Relaxed structures from a DFT study of Cl2 adsorbed on Si(100)-(2×1), with one Cl on each dimer atom

They can include metastable forms and reference structures, such as a clean host or a free molecule. Learned potentials proposed many of the starting structures, and made any amorphous part.

A slab (Cl10H16Si56), relaxed in r2SCAN+rVV10 with the first 32 atoms held:
82
Lattice="10.8715 0 0 0 10.8715 0 0 0 28" pbc="T T F"
H 0.805 0.805 5.004
H 6.24 0.804 5
H 1.913 1.913 5.004
H 7.35 1.914 5
H 3.523 3.523 5.004
H 8.958 3.522 5
H 4.63 4.63 5.004
H 10.068 4.632 5
H 0.804 6.24 5
H 6.241 6.241 5.004
H 7.348 7.348 5.004
H 1.914 7.35 5
H 3.522 8.958 5
H 8.959 8.959 5.004
H 4.632 10.068 5
H 10.066 10.066 5.004
Si 0 0 5.927
Si 5.436 0 5.927
Si 2.718 2.718 5.927
Si 8.154 2.718 5.927
Si 0 5.436 5.927
Si 5.436 5.436 5.927
Si 2.718 8.154 5.927
Si 8.154 8.154 5.927
Si 4.077 1.359 7.286
Si 9.513 1.359 7.286
Si 1.359 4.077 7.286
Si 6.795 4.077 7.286
Si 4.077 6.795 7.286
Si 9.513 6.795 7.286
Si 1.359 9.513 7.286
Si 6.795 9.513 7.286
Si 8.132 0.022 8.643
Si 5.458 2.696 8.643
Si 10.85 2.74 8.643
Si 8.176 5.414 8.643
Si 2.696 5.458 8.643
Si 0.022 8.132 8.643
Si 5.414 8.176 8.643
Si 2.74 10.85 8.643
Si 1.359 1.359 9.922
Si 4.077 4.077 9.922
Si 6.795 6.795 9.922
Si 9.513 9.513 9.922
Si 6.795 1.36 10.077
Si 9.512 4.077 10.077
Si 1.359 6.795 10.077
Si 4.077 9.513 10.077
Si 0 0.001 11.244
Si 2.718 2.719 11.244
Si 5.436 5.436 11.245
Si 8.154 8.155 11.244
Si 5.436 0.001 11.473
Si 8.154 2.718 11.474
Si 0 5.436 11.473
Si 2.718 8.155 11.473
Si 9.579 1.294 12.725
Si 4.011 1.425 12.724
Si 1.424 4.012 12.724
Si 6.73 4.143 12.726
Si 4.142 6.731 12.724
Si 9.448 6.862 12.724
Si 6.861 9.449 12.725
Si 1.294 9.579 12.725
Si 2.214 0.504 13.938
Si 0.504 2.215 13.938
Si 4.931 3.224 13.936
Si 3.22 4.934 13.937
Si 7.649 5.943 13.935
Si 5.938 7.653 13.937
Si 10.368 8.659 13.938
Si 8.657 10.369 13.939
Cl 2.71 0.009 15.873
Cl 0.009 2.71 15.872
Cl 5.424 2.722 15.873
Cl 2.725 5.43 15.873
Cl 8.151 5.451 15.873
Cl 5.443 8.148 15.873
Cl 10.864 8.162 15.873
Cl 8.165 10.868 15.873
Cl 8.076 2.823 18.211
Cl 9.327 1.573 19.127

A slab (Cl10H16Si56), relaxed in r2SCAN+rVV10 with the first 32 atoms held:
82
Lattice="10.8715 0 0 0 10.8715 0 0 0 28" pbc="T T F"
H 0.805 0.805 5.004
H 6.24 0.804 5
H 1.913 1.913 5.004
H 7.35 1.914 5
H 3.523 3.523 5.004
H 8.958 3.522 5
H 4.63 4.63 5.004
H 10.068 4.632 5
H 0.804 6.24 5
H 6.241 6.241 5.004
H 7.348 7.348 5.004
H 1.914 7.35 5
H 3.522 8.958 5
H 8.959 8.959 5.004
H 4.632 10.068 5
H 10.066 10.066 5.004
Si 0 0 5.927
Si 5.436 0 5.927
Si 2.718 2.718 5.927
Si 8.154 2.718 5.927
Si 0 5.436 5.927
Si 5.436 5.436 5.927
Si 2.718 8.154 5.927
Si 8.154 8.154 5.927
Si 4.077 1.359 7.286
Si 9.513 1.359 7.286
Si 1.359 4.077 7.286
Si 6.795 4.077 7.286
Si 4.077 6.795 7.286
Si 9.513 6.795 7.286
Si 1.359 9.513 7.286
Si 6.795 9.513 7.286
Si 8.132 0.022 8.643
Si 5.457 2.696 8.642
Si 10.851 2.739 8.642
Si 8.176 5.414 8.643
Si 2.696 5.458 8.643
Si 0.022 8.131 8.642
Si 5.414 8.176 8.642
Si 2.74 10.85 8.644
Si 1.36 1.36 9.923
Si 4.077 4.077 9.922
Si 6.795 6.797 9.921
Si 9.513 9.511 9.921
Si 6.793 1.359 10.076
Si 9.515 4.077 10.076
Si 1.36 6.795 10.078
Si 4.077 9.511 10.078
Si 2.719 2.718 11.246
Si 5.437 5.437 11.241
Si 8.155 8.153 11.244
Si 0.002 10.869 11.242
Si 5.435 -0.001 11.474
Si 8.154 2.717 11.469
Si 0.002 5.436 11.475
Si 2.718 8.153 11.476
Si 9.576 1.289 12.717
Si 4.01 1.422 12.727
Si 1.425 4.011 12.729
Si 6.733 4.145 12.717
Si 4.143 6.726 12.727
Si 9.448 6.86 12.724
Si 6.861 9.447 12.724
Si 1.295 9.58 12.727
Si 2.211 0.508 13.944
Si 0.494 2.214 13.932
Si 4.947 3.213 13.934
Si 3.231 4.922 13.94
Si 7.651 5.939 13.938
Si 5.94 7.65 13.938
Si 10.37 8.656 13.937
Si 8.659 10.366 13.938
Cl 5.493 2.703 15.849
Cl 2.703 0.022 15.882
Cl 10.828 2.719 15.852
Cl 2.743 5.443 15.881
Cl 8.144 5.448 15.874
Cl 5.442 8.15 15.871
Cl 10.869 8.158 15.871
Cl 8.169 10.855 15.876
Cl 2.711 3.11 18.127
Cl 2.706 1.529 19.344

A slab (Cl10H16Si56), relaxed in r2SCAN+rVV10 with the first 32 atoms held:
82
Lattice="10.8715 0 0 0 10.8715 0 0 0 28" pbc="T T F"
H 0.805 0.805 5.004
H 6.24 0.804 5
H 1.913 1.913 5.004
H 7.35 1.914 5
H 3.523 3.523 5.004
H 8.958 3.522 5
H 4.63 4.63 5.004
H 10.068 4.632 5
H 0.804 6.24 5
H 6.241 6.241 5.004
H 7.348 7.348 5.004
H 1.914 7.35 5
H 3.522 8.958 5
H 8.959 8.959 5.004
H 4.632 10.068 5
H 10.066 10.066 5.004
Si 0 0 5.927
Si 5.436 0 5.927
Si 2.718 2.718 5.927
Si 8.154 2.718 5.927
Si 0 5.436 5.927
Si 5.436 5.436 5.927
Si 2.718 8.154 5.927
Si 8.154 8.154 5.927
Si 4.077 1.359 7.286
Si 9.513 1.359 7.286
Si 1.359 4.077 7.286
Si 6.795 4.077 7.286
Si 4.077 6.795 7.286
Si 9.513 6.795 7.286
Si 1.359 9.513 7.286
Si 6.795 9.513 7.286
Si 8.132 0.022 8.643
Si 5.457 2.696 8.643
Si 10.85 2.74 8.643
Si 8.176 5.414 8.643
Si 2.696 5.457 8.643
Si 0.022 8.132 8.643
Si 5.414 8.176 8.643
Si 2.74 10.85 8.643
Si 1.36 1.36 9.923
Si 4.077 4.077 9.923
Si 6.796 6.796 9.922
Si 9.512 9.512 9.921
Si 6.795 1.359 10.077
Si 9.514 4.077 10.077
Si 1.359 6.795 10.077
Si 4.077 9.513 10.077
Si 0 0 11.242
Si 2.718 2.718 11.247
Si 5.437 5.437 11.243
Si 8.154 8.154 11.245
Si 5.436 0.001 11.475
Si 8.155 2.718 11.473
Si 0.001 5.436 11.475
Si 2.718 8.155 11.473
Si 9.579 1.293 12.723
Si 4.011 1.424 12.728
Si 1.424 4.011 12.728
Si 6.731 4.144 12.723
Si 4.144 6.731 12.723
Si 9.448 6.861 12.725
Si 6.861 9.448 12.725
Si 1.293 9.579 12.723
Si 2.214 0.502 13.94
Si 0.503 2.214 13.94
Si 4.934 3.223 13.936
Si 3.224 4.934 13.936
Si 7.651 5.94 13.938
Si 5.94 7.651 13.938
Si 10.369 8.658 13.938
Si 8.658 10.369 13.938
Cl 5.438 2.734 15.873
Cl 10.864 2.708 15.871
Cl 2.734 5.438 15.873
Cl 8.147 5.444 15.873
Cl 5.443 8.147 15.873
Cl 10.866 8.162 15.873
Cl 2.706 10.862 15.871
Cl 8.162 10.867 15.873
Cl 2.813 2.79 18.279
Cl 1.556 1.559 19.213

A slab (Cl10H16Si56), relaxed in r2SCAN+rVV10 with the first 32 atoms held:
82
Lattice="10.8715 0 0 0 10.8715 0 0 0 28" pbc="T T F"
H 0.805 0.805 5.004
H 6.24 0.804 5
H 1.913 1.913 5.004
H 7.35 1.914 5
H 3.523 3.523 5.004
H 8.958 3.522 5
H 4.63 4.63 5.004
H 10.068 4.632 5
H 0.804 6.24 5
H 6.241 6.241 5.004
H 7.348 7.348 5.004
H 1.914 7.35 5
H 3.522 8.958 5
H 8.959 8.959 5.004
H 4.632 10.068 5
H 10.066 10.066 5.004
Si 0 0 5.927
Si 5.436 0 5.927
Si 2.718 2.718 5.927
Si 8.154 2.718 5.927
Si 0 5.436 5.927
Si 5.436 5.436 5.927
Si 2.718 8.154 5.927
Si 8.154 8.154 5.927
Si 4.077 1.359 7.286
Si 9.513 1.359 7.286
Si 1.359 4.077 7.286
Si 6.795 4.077 7.286
Si 4.077 6.795 7.286
Si 9.513 6.795 7.286
Si 1.359 9.513 7.286
Si 6.795 9.513 7.286
Si 8.132 0.022 8.643
Si 5.458 2.696 8.642
Si 10.849 2.74 8.642
Si 8.175 5.415 8.642
Si 2.697 5.457 8.643
Si 0.022 8.132 8.642
Si 5.414 8.175 8.642
Si 2.74 10.85 8.642
Si 1.358 1.359 9.92
Si 4.079 4.077 9.922
Si 6.795 6.795 9.922
Si 9.513 9.512 9.922
Si 6.795 1.36 10.076
Si 9.511 4.077 10.076
Si 1.359 6.795 10.076
Si 4.077 9.513 10.075
Si 0 0 11.242
Si 2.717 2.719 11.24
Si 5.438 5.436 11.245
Si 8.153 8.155 11.244
Si 5.437 0 11.471
Si 8.154 2.718 11.474
Si 10.87 5.436 11.471
Si 2.718 8.154 11.471
Si 9.579 1.294 12.724
Si 4.009 1.423 12.719
Si 1.423 4.012 12.72
Si 6.728 4.139 12.728
Si 4.141 6.73 12.722
Si 9.447 6.86 12.724
Si 6.861 9.449 12.725
Si 1.293 9.577 12.722
Si 2.215 0.502 13.933
Si 0.507 2.214 13.933
Si 4.925 3.221 13.933
Si 3.218 4.934 13.933
Si 7.646 5.943 13.935
Si 5.936 7.653 13.936
Si 10.368 8.658 13.936
Si 8.658 10.37 13.939
Cl 2.711 0.008 15.868
Cl 0.011 2.705 15.867
Cl 5.414 2.728 15.868
Cl 2.722 5.428 15.867
Cl 8.153 5.484 15.884
Cl 5.442 8.15 15.871
Cl 10.868 8.165 15.871
Cl 8.168 10.867 15.874
Cl 8.14 3.043 18.141
Cl 8.287 1.417 19.285

A slab (Cl10H16Si56), relaxed in r2SCAN+rVV10 with the first 32 atoms held:
82
Lattice="10.8715 0 0 0 10.8715 0 0 0 28" pbc="T T F"
H 0.805 0.805 5.004
H 6.24 0.804 5
H 1.913 1.913 5.004
H 7.35 1.914 5
H 3.523 3.523 5.004
H 8.958 3.522 5
H 4.63 4.63 5.004
H 10.068 4.632 5
H 0.804 6.24 5
H 6.241 6.241 5.004
H 7.348 7.348 5.004
H 1.914 7.35 5
H 3.522 8.958 5
H 8.959 8.959 5.004
H 4.632 10.068 5
H 10.066 10.066 5.004
Si 0 0 5.927
Si 5.436 0 5.927
Si 2.718 2.718 5.927
Si 8.154 2.718 5.927
Si 0 5.436 5.927
Si 5.436 5.436 5.927
Si 2.718 8.154 5.927
Si 8.154 8.154 5.927
Si 4.077 1.359 7.286
Si 9.513 1.359 7.286
Si 1.359 4.077 7.286
Si 6.795 4.077 7.286
Si 4.077 6.795 7.286
Si 9.513 6.795 7.286
Si 1.359 9.513 7.286
Si 6.795 9.513 7.286
Si 8.161 0.004 8.626
Si 5.43 2.713 8.625
Si 10.86 2.743 8.642
Si 8.179 5.414 8.637
Si 5.411 8.176 8.637
Si 2.73 10.846 8.642
Si 2.693 5.459 8.667
Si 0.025 8.131 8.667
Si 1.359 1.359 9.932
Si 6.795 6.795 9.906
Si 6.795 1.359 9.973
Si 4.062 4.068 9.962
Si 9.527 9.521 9.963
Si 9.539 4.096 10.068
Si 1.359 6.795 10.128
Si 4.051 9.494 10.068
Si 5.404 5.489 11.242
Si 8.186 8.1 11.244
Si 10.833 0.086 11.297
Si 2.756 2.631 11.295
Si 8.079 2.761 11.352
Si 5.512 10.827 11.351
Si 0.045 5.377 11.542
Si 2.673 8.213 11.542
Si 9.357 1.335 12.67
Si 4.232 1.382 12.665
Si 6.765 4.213 12.654
Si 6.824 9.374 12.656
Si 1.454 3.853 12.807
Si 4.083 6.723 12.769
Si 9.507 6.865 12.771
Si 1.264 9.736 12.809
Si 5.07 3.227 13.899
Si 7.661 5.971 13.932
Si 5.929 7.613 13.932
Si 8.519 10.36 13.902
Si 3.262 4.851 13.97
Si 10.328 8.738 13.972
Si 2.801 0.211 14.084
Si 10.79 2.506 14.088
Cl 10.254 4.037 15.325
Cl 3.359 9.57 15.331
Cl 10.824 0.923 15.488
Cl 2.749 1.803 15.472
Cl 5.833 2.804 15.764
Cl 7.751 10.77 15.768
Cl 2.847 5.366 15.922
Cl 10.744 8.222 15.925
Cl 7.838 5.631 15.956
Cl 5.75 7.94 15.958

A slab (Cl10H16Si56), relaxed in r2SCAN+rVV10 with the first 32 atoms held:
82
Lattice="10.8715 0 0 0 10.8715 0 0 0 28" pbc="T T F"
H 0.805 0.805 5.004
H 6.24 0.804 5
H 1.913 1.913 5.004
H 7.35 1.914 5
H 3.523 3.523 5.004
H 8.958 3.522 5
H 4.63 4.63 5.004
H 10.068 4.632 5
H 0.804 6.24 5
H 6.241 6.241 5.004
H 7.348 7.348 5.004
H 1.914 7.35 5
H 3.522 8.958 5
H 8.959 8.959 5.004
H 4.632 10.068 5
H 10.066 10.066 5.004
Si 0 0 5.927
Si 5.436 0 5.927
Si 2.718 2.718 5.927
Si 8.154 2.718 5.927
Si 0 5.436 5.927
Si 5.436 5.436 5.927
Si 2.718 8.154 5.927
Si 8.154 8.154 5.927
Si 4.077 1.359 7.286
Si 9.513 1.359 7.286
Si 1.359 4.077 7.286
Si 6.795 4.077 7.286
Si 4.077 6.795 7.286
Si 9.513 6.795 7.286
Si 1.359 9.513 7.286
Si 6.795 9.513 7.286
Si 2.721 0.004 8.629
Si 8.13 0.026 8.644
Si 5.464 2.695 8.636
Si 8.176 5.408 8.639
Si 2.69 5.452 8.647
Si 0.013 8.137 8.638
Si 5.423 8.16 8.638
Si 0.002 2.733 8.672
Si 4.077 4.06 9.917
Si 6.794 6.768 9.933
Si 9.513 9.52 9.924
Si 1.399 1.37 9.994
Si 4.058 9.526 10.004
Si 6.805 1.381 10.077
Si 9.505 4.077 10.08
Si 1.334 6.789 10.067
Si 8.179 8.116 11.232
Si 10.842 0.025 11.268
Si 2.845 2.689 11.342
Si 5.391 5.423 11.252
Si 2.668 8.225 11.39
Si 5.429 10.842 11.396
Si 8.132 2.76 11.504
Si 10.865 5.422 11.489
Si 4.114 6.85 12.595
Si 6.848 9.44 12.624
Si 1.45 3.975 12.714
Si 1.265 9.592 12.723
Si 4.16 1.336 12.835
Si 9.553 1.318 12.774
Si 6.676 4.202 12.787
Si 9.456 6.865 12.776
Si 2.8 5.467 13.915
Si 5.878 7.719 13.882
Si 8.584 10.341 13.892
Si 2.243 0.457 13.966
Si 0.544 2.194 13.963
Si 7.6 6.027 13.967
Si 10.319 8.717 13.965
Si 5.713 2.576 14.245
Cl 7.722 2.461 14.941
Cl 1.503 6.495 15.105
Cl 4.129 4.758 15.335
Cl 5.198 8.217 15.759
Cl 7.889 10.401 15.836
Cl 0.147 2.735 15.914
Cl 2.473 10.656 15.896
Cl 8.03 5.69 15.953
Cl 10.513 8.581 16.019
Cl 4.95 1.955 16.078
